Relaxed crystal structures

InGa3S6 (P-31m), relaxed in r2SCAN+rVV10:
{"group": "P-31m", "cell": {"a": 6.08, "c": 6.152}, "sites": [["In", "1a", 0, 0, 0], ["Ga", "1b", 0, 0, 0.5], ["Ga", "2d", "1/3", "2/3", 0.5], ["S", "6k", 0.3345, 0, 0.2751]]}

InGa3S6 (P-31m), relaxed in r2SCAN+rVV10:
{"group": "P-31m", "cell": {"a": 6.384, "c": 12.24}, "sites": [["In", "2c", "1/3", "2/3", 0], ["S", "6k", 0.3101, 0, 0.1112], ["Ga", "6k", 0.3382, 0, 0.2892], ["S", "6k", 0.6688, 0, 0.3704]]}

InGa3S6 (P31), relaxed in r2SCAN+rVV10:
{"group": "P3_1", "cell": {"a": 6.559, "c": 18.028}, "sites": [["In", "3a", 0.6928, 0.667, 0.97], ["Ga", "3a", -0.0009, 0.3421, -0.0035], ["Ga", "3a", 0.9947, 0.6502, 0.1606], ["Ga", "3a", 0.6618, -0.0297, 0.1648], ["S", "3a", 0.6654, 0.651, 0.1186], ["S", "3a", -0.0047, 0.3127, 0.1245], ["S", "3a", 0.335, -0.0055, 0.1443], ["S", "3a", 0.3077, 0.3785, 0.2964], ["S", "3a", 0.7118, 0.0154, 0.2919], ["S", "3a", 0.9722, 0.6269, 0.29]]}

InGa3S6 (Cm), relaxed in r2SCAN+rVV10:
{"group": "Cm", "cell": {"a": 18.911, "b": 3.699, "c": 6.041, "beta": 91.37}, "sites": [["In", "2a", 0.087, 0, 0.252], ["Ga", "2a", 0.6413, 0, 0.8085], ["Ga", "2a", 0.4227, 0, 0.7443], ["Ga", "2a", 0.8744, 0, 0.2985], ["S", "2a", 0.5318, 0, -0.0189], ["S", "2a", 0.6557, 0, 0.4452], ["S", "2a", 0.193, 0, -0.0339], ["S", "2a", 0.9779, 0, 0.5089], ["S", "2a", 0.8663, 0, 0.9272], ["S", "2a", 0.3251, 0, 0.4596]]}

InGa3S6 (P1), relaxed in r2SCAN+rVV10:
{"group": "P1", "cell": {"a": 6.526, "b": 6.525, "c": 36.642, "alpha": 90.36, "beta": 89.66, "gamma": 120.15}, "sites": [["In", "1a", 0.333, 0, 0.152], ["In", "1a", 0.3118, 0.342, 0.2369], ["In", "1a", -0.0502, 0.3254, 0.3218], ["In", "1a", 0.6052, -0.0331, 0.4066], ["In", "1a", 0.6217, 0.6261, 0.4915], ["In", "1a", -0.0201, 0.6516, 0.5773], ["Ga", "1a", -0.0278, 0.2934, 0.9894], ["Ga", "1a", 0.6637, 0.6616, 0.9883], ["Ga", "1a", 0.6441, -0.0357, 0.0709], ["Ga", "1a", 0.0019, 0.6493, 0.0716], ["Ga", "1a", 0.6581, 0.6429, 0.1547], ["Ga", "1a", -0.0041, 0.6691, 0.2398], ["Ga", "1a", 0.3054, 0.0095, 0.3247], ["Ga", "1a", 0.2767, 0.3227, 0.4097], ["Ga", "1a", -0.0631, 0.2991, 0.4949], ["Ga", "1a", 0.6149, -0.0379, 0.5785], ["Ga", "1a", 0.3237, 0.0033, 0.6614], ["Ga", "1a", 0.6342, 0.637, 0.6635], ["Ga", "1a", 0.2942, 0.3038, 0.7432], ["Ga", "1a", 0.6627, -0.0041, 0.7452], ["Ga", "1a", 0.3034, -0.0342, 0.8266], ["Ga", "1a", -0.0047, 0.3341, 0.825], ["Ga", "1a", 0.3346, 0.3256, 0.9082], ["Ga", "1a", -0.0334, 0.6347, 0.9067], ["S", "1a", 0.3249, -0.023, 0.054], ["S", "1a", -0.0092, 0.3043, 0.0524], ["S", "1a", 0.6575, 0.6334, 0.0518], ["S", "1a", 0.3132, 0.3475, 0.1374], ["S", "1a", 0.6991, -0.0055, 0.1334], ["S", "1a", 0.9772, 0.6154, 0.1346], ["S", "1a", 0.3434, 0.9873, 0.2207], ["S", "1a", 0.9448, 0.3234, 0.2222], ["S", "1a", 0.685, 0.7056, 0.2171], ["S", "1a", -0.0438, 0.6958, 0.3021], ["S", "1a", 0.3356, 0.3563, 0.3056], ["S", "1a", 0.5997, 0.9565, 0.3075], ["S", "1a", 0.6239, 0.6169, 0.3925], ["S", "1a", 0.2408, -0.0267, 0.387], ["S", "1a", -0.0394, 0.3528, 0.3905], ["S", "1a", 0.5912, -0.0202, 0.4753], ["S", "1a", -0.0126, 0.6416, 0.4765], ["S", "1a", 0.2487, 0.2606, 0.4721], ["S", "1a", -0.0307, 0.276, 0.5578], ["S", "1a", 0.5947, 0.6164, 0.5604], ["S", "1a", 0.3257, 0.0063, 0.5576], ["S", "1a", 0.321, 0.3198, 0.6411], ["S", "1a", 0.6505, -0.0205, 0.6421], ["S", "1a", -0.0164, 0.6511, 0.6463], ["S", "1a", 0.3186, -0.023, 0.725], ["S", "1a", -0.0213, 0.3046, 0.7221], ["S", "1a", 0.6437, 0.6448, 0.7268], ["S", "1a", 0.3229, 0.3113, 0.8067], ["S", "1a", 0.655, -0.016, 0.8085], ["S", "1a", -0.0063, 0.649, 0.8038], ["S", "1a", 0.3163, -0.0257, 0.89], ["S", "1a", -0.0113, 0.3064, 0.8885], ["S", "1a", 0.6514, 0.6361, 0.8856], ["S", "1a", 0.3241, 0.3109, 0.9715], ["S", "1a", 0.6578, -0.0244, 0.9677], ["S", "1a", -0.0065, 0.6413, 0.9703]]}

InGa3S6 (P21), relaxed in r2SCAN+rVV10:
{"group": "P2_1", "cell": {"a": 6.527, "b": 17.999, "c": 13.176, "beta": 119.69}, "sites": [["In", "2a", 0.6562, 0.971, 0.8302], ["In", "2a", 0.6613, 0.1378, -0.0024], ["In", "2a", 0.0096, 0.301, 0.1643], ["Ga", "2a", 0.3202, 0.9957, 0.9978], ["Ga", "2a", 0.9669, 0.159, 0.8143], ["Ga", "2a", 0.6315, 0.3272, 0.8227], ["Ga", "2a", 0.6656, 0.9912, 0.338], ["Ga", "2a", 0.6882, 0.1574, 0.5096], ["Ga", "2a", 0.0093, 0.3262, 0.6704], ["Ga", "2a", 0.3353, 0.9946, 0.4852], ["Ga", "2a", 1.004, 0.1643, 0.34], ["Ga", "2a", 0.6863, 0.3306, 0.3497], ["S", "2a", 0.2748, 0.124, -0.004], ["S", "2a", -0.0193, 0.289, 0.831], ["S", "2a", 0.674, 0.4565, 0.8326], ["S", "2a", 0.6324, 0.1164, 0.8055], ["S", "2a", 0.6265, 0.2845, 0.9832], ["S", "2a", 0.9671, 0.447, 0.1694], ["S", "2a", 0.0447, 0.1502, 0.182], ["S", "2a", 0.388, 0.3173, 0.166], ["S", "2a", 0.3133, 0.4857, 0.976], ["S", "2a", 0.3369, 0.1219, 0.502], ["S", "2a", 0.0301, 0.2905, 0.3621], ["S", "2a", 0.7195, 0.4574, 0.3635], ["S", "2a", 0.6668, 0.122, 0.3338], ["S", "2a", 0.6596, 0.2868, 0.5058], ["S", "2a", 0.0097, 0.4567, 0.6783], ["S", "2a", 0.0036, 0.1167, 0.6661], ["S", "2a", 0.3197, 0.2858, 0.663], ["S", "2a", 0.3443, 0.4493, 0.507]]}

InGa3S6 (Pc), relaxed in r2SCAN+rVV10:
{"group": "Pc", "cell": {"a": 11.527, "b": 6.466, "c": 7.128, "beta": 122.45}, "sites": [["In", "2a", 0.971, 0.0708, 0.913], ["Ga", "2a", 0.4742, 0.5715, 0.9657], ["Ga", "2a", 0.3267, 0.092, 0.9795], ["Ga", "2a", 0.8099, 0.5857, 0.9846], ["S", "2a", 0.1355, 0.1064, 0.3454], ["S", "2a", 0.7885, 0.0687, 0.4617], ["S", "2a", 0.9441, 0.5343, 0.363], ["S", "2a", 0.6088, 0.5916, 0.3549], ["S", "2a", 0.4576, 0.0841, 0.3686], ["S", "2a", 0.2785, 0.5902, 0.3443]]}

InGa3S6 (Pc), relaxed in r2SCAN+rVV10:
{"group": "Pc", "cell": {"a": 45.722, "b": 6.513, "c": 7.113, "beta": 122.48}, "sites": [["In", "2a", 0.9928, 0.0708, 0.913], ["In", "2a", 0.1194, 0.5717, 0.9002], ["In", "2a", 0.2469, 0.0719, 0.8879], ["In", "2a", 0.3746, 0.5726, 0.8819], ["Ga", "2a", 0.9534, 0.5834, 0.9903], ["Ga", "2a", 0.0826, 0.0771, 0.9811], ["Ga", "2a", 0.2094, 0.5782, 0.9679], ["Ga", "2a", 0.3368, 0.0805, 0.9556], ["Ga", "2a", 0.4643, 0.5927, 0.9518], ["Ga", "2a", 0.5859, 0.0953, 0.9644], ["Ga", "2a", 0.7084, 0.596, 0.975], ["Ga", "2a", 0.8308, 0.0954, 0.9858], ["Ga", "2a", 0.5018, 0.0699, 0.9431], ["Ga", "2a", 0.6244, 0.5685, 0.9554], ["Ga", "2a", 0.7467, 0.0689, 0.966], ["Ga", "2a", 0.8688, 0.5701, 0.9734], ["S", "2a", 0.9471, 0.0738, 0.4622], ["S", "2a", 0.0738, 0.5819, 0.4486], ["S", "2a", 0.2013, 0.0802, 0.4369], ["S", "2a", 0.3287, 0.5782, 0.4274], ["S", "2a", 0.9873, 0.5366, 0.3701], ["S", "2a", 0.1169, 0.0371, 0.3625], ["S", "2a", 0.2437, 0.5365, 0.3491], ["S", "2a", 0.371, 0.0366, 0.3364], ["S", "2a", 0.0337, 0.1143, 0.3453], ["S", "2a", 0.1603, 0.6119, 0.3322], ["S", "2a", 0.2879, 0.111, 0.3198], ["S", "2a", 0.416, 0.605, 0.3158], ["S", "2a", 0.4525, 0.092, 0.3154], ["S", "2a", 0.5749, 0.5926, 0.3207], ["S", "2a", 0.6972, 0.0918, 0.3317], ["S", "2a", 0.8195, 0.5919, 0.3432], ["S", "2a", 0.4971, 0.5878, 0.3413], ["S", "2a", 0.6183, 0.0886, 0.3525], ["S", "2a", 0.7408, 0.5882, 0.3631], ["S", "2a", 0.8632, 0.0867, 0.3742], ["S", "2a", 0.536, 0.0901, 0.3341], ["S", "2a", 0.6586, 0.5892, 0.3456], ["S", "2a", 0.7809, 0.0893, 0.3562], ["S", "2a", 0.9027, 0.5922, 0.3624]]}

InGa3S6 (C2/m), relaxed in r2SCAN+rVV10:
{"group": "C2/m", "cell": {"a": 6.382, "b": 11.06, "c": 12.4, "beta": 99.91}, "sites": [["In", "4g", 0, 0.3334, 0], ["S", "4i", 0.3488, 0, 0.1116], ["S", "8j", 0.8816, 0.1558, 0.1116], ["Ga", "4i", 0.4339, 0, 0.2902], ["Ga", "8j", 0.9283, 0.1686, 0.2901], ["S", "4i", 0.1236, 0, 0.3704], ["S", "8j", 0.1243, 0.3333, 0.3724]]}

InGa3S6 (P1), relaxed in r2SCAN+rVV10:
{"group": "P1", "cell": {"a": 6.525, "b": 13.151, "c": 7.101, "alpha": 89.81, "beta": 117.91, "gamma": 60.48}, "sites": [["In", "1a", 0.942, 0.05, 0.913], ["In", "1a", 0.9359, 0.9768, 0.407], ["Ga", "1a", 0.6567, 0.8638, 0.9918], ["Ga", "1a", 0.6636, 0.3031, 0.5123], ["Ga", "1a", 0.9775, 0.543, 0.9869], ["Ga", "1a", 0.9804, 0.4736, 0.4944], ["Ga", "1a", 0.6629, 0.3921, 1.0058], ["Ga", "1a", 0.6554, 0.7814, 0.4837], ["S", "1a", 0.2868, 0.9796, 0.359], ["S", "1a", 0.2566, 0.8724, 0.8469], ["S", "1a", 0.591, 0.1528, 0.4562], ["S", "1a", 0.5835, 0.0524, 0.9526], ["S", "1a", 0.9346, 0.7857, 0.3759], ["S", "1a", 0.9291, 0.2462, 0.8965], ["S", "1a", 0.2452, 0.4875, 0.376], ["S", "1a", 0.2622, 0.3956, 0.8854], ["S", "1a", 0.9265, 0.315, 0.3936], ["S", "1a", 0.926, 0.7247, 0.8742], ["S", "1a", 0.5676, 0.6433, 0.3671], ["S", "1a", 0.571, 0.5691, 0.865]]}

InGa3S6 (Pnma), relaxed in r2SCAN+rVV10:
{"group": "Pnma", "cell": {"a": 17.277, "b": 3.687, "c": 13.755}, "sites": [["In", "4c", 0.1833, 0.25, 0.1051], ["Ga", "4c", 0.1639, 0.25, 0.4243], ["Ga", "4c", 0.3603, 0.25, 0.3456], ["Ga", "4c", 0.4812, 0.25, 0.7805], ["S", "4c", 0.1089, 0.25, 0.9346], ["S", "4c", 0.2162, 0.25, 0.5738], ["S", "4c", 0.2376, 0.25, 0.2915], ["S", "4c", 0.4154, 0.25, 0.6421], ["S", "4c", 0.4197, 0.25, 0.9286], ["S", "4c", 0.4377, 0.25, 0.2056]]}
